Relaxed crystal structures

Na2ZrF6 (P-62m), relaxed in r2SCAN:
{"group": "P-62m", "cell": {"a": 5.823, "c": 3.431}, "sites": [["Na", "2c", "1/3", "2/3", 0], ["Zr", "1b", 0, 0, 0.5], ["F", "3f", 0.2415, 0, 0], ["F", "3g", 0.6436, 0, 0.5]]}

NaLuF4 (P1), relaxed in r2SCAN:
{"group": "P1", "cell": {"a": 5.91, "b": 6.829, "c": 6.899, "alpha": 59.74, "beta": 89.96, "gamma": 115.68}, "sites": [["Lu", "1a", 0.3333, 0.6667, 0.9167], ["Lu", "1a", 0.3324, 0.67, 0.4126], ["Lu", "1a", 0.6669, 0.3379, 0.8248], ["Na", "1a", 0.668, 0.3337, 0.325], ["Na", "1a", -0.0154, -0.0138, 0.0917], ["Na", "1a", 0.0166, 0.0155, 0.5824], ["F", "1a", 0.3806, 0.3111, 0.0665], ["F", "1a", 0.3808, 0.3123, 0.6121], ["F", "1a", 0.6854, 0.0756, 0.1852], ["F", "1a", 0.6926, 0.073, 0.7332], ["F", "1a", 0.9262, 0.6187, 0.9179], ["F", "1a", 0.9287, 0.6234, 0.4526], ["F", "1a", 0.6086, 0.6997, 0.6463], ["F", "1a", 0.3017, 0.9113, 0.0391], ["F", "1a", 0.0849, 0.4002, 0.7964], ["F", "1a", 0.5844, 0.6799, 0.159], ["F", "1a", 0.3224, 0.9078, 0.5462], ["F", "1a", 0.0947, 0.4086, 0.2938]]}

NaLi2F3 (P-3m1), relaxed in r2SCAN:
{"group": "P-3m1", "cell": {"a": 2.961, "c": 7.349}, "sites": [["Na", "1a", 0, 0, 0], ["Li", "2d", "2/3", "1/3", 0.3463], ["F", "2d", "1/3", "2/3", 0.1926], ["F", "1b", 0, 0, 0.5]]}
